Relaxed structures: Im-3m Ta(110) on Pnma BaSi2O5(100)

13 cells of Ta(110) on 3 of BaSi2O5(100), with [1-1-5] along [01-1]; the film is strained by +4.5% and +0.9% in the plane and −3.0% along its normal. The learned potential PET-MAD placed the film on the substrate, for up to three pairs of terminations. DFT then relaxed up to 6 Å on each side of the interface, with the rest of the substrate held and the rest of the film rigid, and the same atoms of each slab alone.

The interface (Ba18O90Si36Ta65), relaxed in r2SCAN+rVV10:
209
Lattice="4.5807 7.658 0 -9.1613 7.658 0 0 0 43.2" pbc="T T F"
Ba -1.319 1.917 6.521
Ba -5.899 9.575 6.521
Ba -1.319 9.575 6.521
O -3.396 3.424 6.869
O 1.185 3.424 6.869
O -7.978 8.065 6.867
O -3.397 8.065 6.867
O 1.184 8.065 6.867
O -3.396 11.082 6.869
O -4.376 5.745 7.841
O 0.204 5.745 7.841
O -4.376 13.403 7.841
Si -3.928 4.213 8.124
Si 0.653 4.213 8.124
Si -8.508 7.277 8.123
Si -3.927 7.277 8.123
Si 0.653 7.277 8.123
Si -3.928 11.871 8.124
O -0.703 3.428 8.65
O -5.281 8.063 8.651
O -0.7 8.063 8.651
O 3.881 8.063 8.651
O -5.284 11.086 8.65
O -0.703 11.086 8.65
O -2.992 4.273 9.475
O 1.588 4.273 9.475
O -7.569 7.214 9.471
O -2.988 7.214 9.471
O 1.592 7.214 9.471
O -2.992 11.931 9.475
Si -1.661 3.472 9.975
Si -6.241 8.017 9.975
Si -1.66 8.017 9.975
Si 2.921 8.017 9.975
Si -6.242 11.13 9.975
Si -1.661 11.13 9.975
O -2.102 1.915 10.255
O -6.683 9.573 10.255
O -2.103 9.573 10.255
O -1.083 4.107 11.295
O -5.664 7.38 11.295
O -1.083 7.38 11.295
O 3.498 7.38 11.295
O -5.664 11.765 11.295
O -1.083 11.765 11.295
Ba -3.584 5.744 11.865
Ba 0.996 5.744 11.865
Ba -3.584 13.402 11.865
Ba -0.996 1.914 13.04
Ba -5.577 9.572 13.04
Ba -0.996 9.573 13.04
O -3.498 3.551 13.611
O 1.083 3.551 13.611
O -8.078 7.936 13.611
O -3.498 7.936 13.611
O 1.083 7.936 13.611
O -3.498 11.209 13.611
O -2.433 5.744 14.632
O 2.148 5.744 14.632
O -2.433 13.402 14.632
Si -2.912 4.201 14.926
Si 1.668 4.201 14.926
Si -7.493 7.286 14.926
Si -2.912 7.286 14.926
Si 1.669 7.286 14.926
Si -2.912 11.859 14.926
O -1.591 3.376 15.423
O -6.171 8.111 15.423
O -1.591 8.111 15.423
O 2.99 8.111 15.423
O -6.171 11.034 15.423
O -1.591 11.034 15.423
O -3.881 4.282 16.242
O 0.7 4.282 16.242
O -8.462 7.205 16.242
O -3.881 7.205 16.242
O 0.7 7.205 16.242
O -3.881 11.94 16.242
Si -0.622 3.457 16.739
Si -5.202 8.03 16.739
Si -0.622 8.03 16.739
Si 3.959 8.03 16.739
Si -5.202 11.115 16.739
Si -0.622 11.115 16.739
O -0.142 1.915 17.033
O -4.723 9.572 17.033
O -0.142 9.572 17.033
O -1.207 4.107 18.054
O -5.788 7.38 18.054
O -1.207 7.38 18.054
O 3.373 7.38 18.054
O -5.788 11.765 18.054
O -1.207 11.765 18.054
Ba -3.287 5.744 18.625
Ba 1.294 5.744 18.625
Ba -3.287 13.402 18.625
Ba -1.294 1.915 19.8
Ba -5.875 9.572 19.8
Ba -1.294 9.572 19.8
O 1.15 7.981 20.122
O 1.191 3.527 20.375
O -7.737 7.665 20.425
O -3.72 8.043 20.351
O -3.357 11.016 20.483
O -3.107 3.702 20.784
O 0.372 5.794 21.412
Si 0.634 7.41 21.505
O -4.329 13.166 21.508
Si 0.788 4.229 21.735
Si -8.46 7.074 21.701
Si -3.769 7.594 21.866
O -0.77 8.152 21.876
Si -3.801 11.64 21.864
O -3.1 6.098 21.968
O 3.946 7.986 21.964
Si -3.351 4.481 22.143
O -0.425 3.442 22.466
O -5.241 7.558 22.587
O -5.037 10.856 22.592
O -4.896 4.433 22.652
O 1.519 7.747 22.803
O 1.905 4.349 22.924
O -2.994 8.557 22.949
O -7.65 6.993 23.116
O -2.723 11.666 23.091
Si 3.048 7.944 23.34
Si -1.42 8.421 23.378
O -6.973 9.417 23.38
O -2.567 4.096 23.553
Si -6.31 10.871 23.627
Si -6.428 7.916 23.654
Si -1.261 11.441 23.798
Si -1.192 3.27 23.918
O -0.929 9.865 23.91
O -1.522 1.712 24.061
O 3.366 6.742 24.283
O -1.177 7.201 24.33
Ba 0.956 6.01 24.904
Ba -3.57 6.353 24.936
Ba -3.958 13 25.073
O -0.423 3.785 25.222
O -6.094 7.578 25.18
O -6.087 11.187 25.176
O -1.199 12.214 25.203
Ta -6.198 7.737 27.298
Ta -6.41 10.753 27.325
Ta -0.199 3.552 27.375
Ta -1.183 12.25 27.384
Ta 0.166 0.658 27.783
Ta 1.887 8.789 27.781
Ta -0.909 9.403 27.773
Ta -3.688 9.991 27.768
Ta -2.989 4.067 27.859
Ta 2.304 5.903 27.947
Ta -0.596 6.466 27.906
Ta -3.514 7.084 27.948
Ta -3.908 12.899 27.995
Ta -1.389 2.361 29.851
Ta 1.033 4.678 29.936
Ta -7.369 6.564 29.937
Ta -4.973 8.854 29.875
Ta -7.733 9.467 29.852
Ta 0.324 10.599 29.943
Ta -2.466 11.209 29.901
Ta -5.325 11.762 29.937
Ta -1.781 5.272 29.972
Ta -4.632 5.856 29.956
Ta 3.554 7.106 29.967
Ta 0.706 7.662 29.962
Ta -2.125 8.264 29.961
Ta 0.167 0.599 32.179
Ta -0.186 3.544 32.179
Ta -3.004 4.133 32.179
Ta 2.281 5.901 32.179
Ta -0.538 6.49 32.179
Ta -3.357 7.079 32.179
Ta -6.176 7.668 32.179
Ta 1.928 8.846 32.179
Ta -0.89 9.435 32.179
Ta -3.709 10.024 32.179
Ta -6.528 10.613 32.179
Ta -1.243 12.38 32.179
Ta -4.061 12.97 32.179
Ta -1.418 2.366 34.485
Ta 1.048 4.722 34.485
Ta -1.771 5.311 34.485
Ta -4.59 5.9 34.485
Ta -7.408 6.489 34.485
Ta 3.515 7.078 34.485
Ta 0.696 7.667 34.485
Ta -2.123 8.256 34.485
Ta -4.942 8.845 34.485
Ta -7.761 9.434 34.485
Ta 0.343 10.613 34.485
Ta -2.475 11.202 34.485
Ta -5.294 11.791 34.485
Ta 0.168 0.595 36.61
Ta -0.184 3.541 36.61
Ta -3.003 4.13 36.61
Ta 2.282 5.897 36.61
Ta -0.536 6.486 36.61
Ta -3.355 7.075 36.61
Ta -6.174 7.664 36.61
Ta 1.93 8.842 36.61
Ta -0.889 9.431 36.61
Ta -3.708 10.02 36.61
Ta -6.526 10.609 36.61
Ta -1.241 12.377 36.61
Ta -4.06 12.966 36.61

The strained slab of Im-3m Ta(110) alone (Ta65), relaxed in r2SCAN+rVV10:
65
Lattice="4.5807 7.658 0 -9.1613 7.658 0 0 0 22.4" pbc="T T F"
Ta 0.175 0.596 6.8
Ta -0.177 3.541 6.8
Ta -2.996 4.131 6.8
Ta 2.29 5.898 6.8
Ta -0.53 6.486 6.8
Ta -3.348 7.076 6.8
Ta -6.167 7.665 6.8
Ta 1.938 8.843 6.8
Ta -0.882 9.431 6.8
Ta -3.701 10.021 6.8
Ta -6.519 10.61 6.8
Ta -1.234 12.377 6.8
Ta -4.053 12.966 6.8
Ta -1.411 2.363 8.94
Ta 1.056 4.72 8.939
Ta -1.763 5.309 8.94
Ta -4.582 5.898 8.939
Ta -7.401 6.487 8.939
Ta 3.523 7.076 8.94
Ta 0.704 7.665 8.939
Ta -2.115 8.254 8.94
Ta -4.934 8.843 8.939
Ta -7.753 9.432 8.939
Ta 0.351 10.61 8.939
Ta -2.468 11.199 8.94
Ta -5.286 11.788 8.939
Ta 0.175 0.596 11.2
Ta -0.177 3.542 11.2
Ta -2.996 4.131 11.2
Ta 2.289 5.898 11.2
Ta -0.53 6.487 11.2
Ta -3.349 7.076 11.2
Ta -6.168 7.665 11.2
Ta 1.937 8.844 11.2
Ta -0.882 9.432 11.2
Ta -3.701 10.022 11.2
Ta -6.52 10.611 11.2
Ta -1.235 12.378 11.2
Ta -4.053 12.967 11.2
Ta -1.41 2.363 13.505
Ta 1.056 4.719 13.505
Ta -1.763 5.308 13.505
Ta -4.582 5.897 13.505
Ta -7.4 6.486 13.505
Ta 3.523 7.076 13.505
Ta 0.704 7.665 13.505
Ta -2.115 8.254 13.505
Ta -4.934 8.843 13.505
Ta -7.753 9.432 13.505
Ta 0.351 10.61 13.505
Ta -2.467 11.199 13.505
Ta -5.286 11.788 13.505
Ta 0.176 0.593 15.63
Ta -0.176 3.538 15.63
Ta -2.995 4.127 15.63
Ta 2.291 5.894 15.63
Ta -0.528 6.483 15.63
Ta -3.347 7.072 15.63
Ta -6.166 7.661 15.63
Ta 1.938 8.84 15.63
Ta -0.881 9.429 15.63
Ta -3.7 10.018 15.63
Ta -6.518 10.607 15.63
Ta -1.233 12.374 15.63
Ta -4.052 12.963 15.63
